Relaxed crystal structures

RbSmTe2 (R-3m), relaxed in PBE:
{"group": "R-3m", "cell": {"a": 4.601, "c": 25.704}, "sites": [["Rb", "3a", 0, 0, 0], ["Sm", "3b", 0, 0, 0.5], ["Te", "6c", 0, 0, 0.2342]]}

RbTbTe2 (R-3m), relaxed in PBE:
{"group": "R-3m", "cell": {"a": 4.542, "c": 25.668}, "sites": [["Rb", "3a", 0, 0, 0], ["Tb", "3b", 0, 0, 0.5], ["Te", "6c", 0, 0, 0.2333]]}
